Relaxed surfaces of Ac3As2Ba2S3 (I4/mmm)

Miller indices refer to the conventional cell with roughly a = 4.5 Å, c = 31.8 Å. A slab's termination, or an adsorbate's site, needn't be the most stable one. Unless it was free, the lattice is the bulk crystal's, which may come from another functional.

A (001) slab with Ba2S2 beyond the crystal's formula (Ac3As2Ba4S5), relaxed in r2SCAN:
14
Lattice="4.4964 0 0 0 4.4964 0 0 0 35.0989" pbc="T T F"
S 0 0 7.997
Ba 2.248 2.248 8.037
Ba 0 0 11.164
S 2.248 2.248 11.242
As 0 0 14.438
Ac 2.248 2.248 14.366
Ac 0 0 17.549
S 2.248 2.248 17.549
As 0 0 20.661
Ac 2.248 2.248 20.733
Ba 0 0 23.935
S 2.248 2.248 23.857
S 0 0 27.102
Ba 2.248 2.248 27.062

A (001) slab (Ac3As2Ba2S3), relaxed in r2SCAN:
10
Lattice="4.4964 0 0 0 4.4964 0 0 0 28.5847" pbc="T T F"
Ba 0 0 7.963
S 2.248 2.248 8.054
Ac 2.248 2.248 11.115
As 0 0 11.17
Ac 0 0 14.292
S 2.248 2.248 14.292
As 0 0 17.415
Ac 2.248 2.248 17.47
S 2.248 2.248 20.531
Ba 0 0 20.622

A (001) slab with AcS beyond the crystal's formula (Ac4As2Ba2S4), relaxed in r2SCAN:
12
Lattice="4.4964 0 0 0 4.4964 0 0 0 31.7264" pbc="T T F"
S 2.248 2.248 7.914
Ac 0 0 8.066
As 0 0 11.032
Ac 2.248 2.248 11.106
S 2.248 2.248 14.184
Ba 0 0 14.301
Ba 2.248 2.248 17.425
S 0 0 17.542
Ac 0 0 20.621
As 2.248 2.248 20.695
Ac 2.248 2.248 23.661
S 0 0 23.812
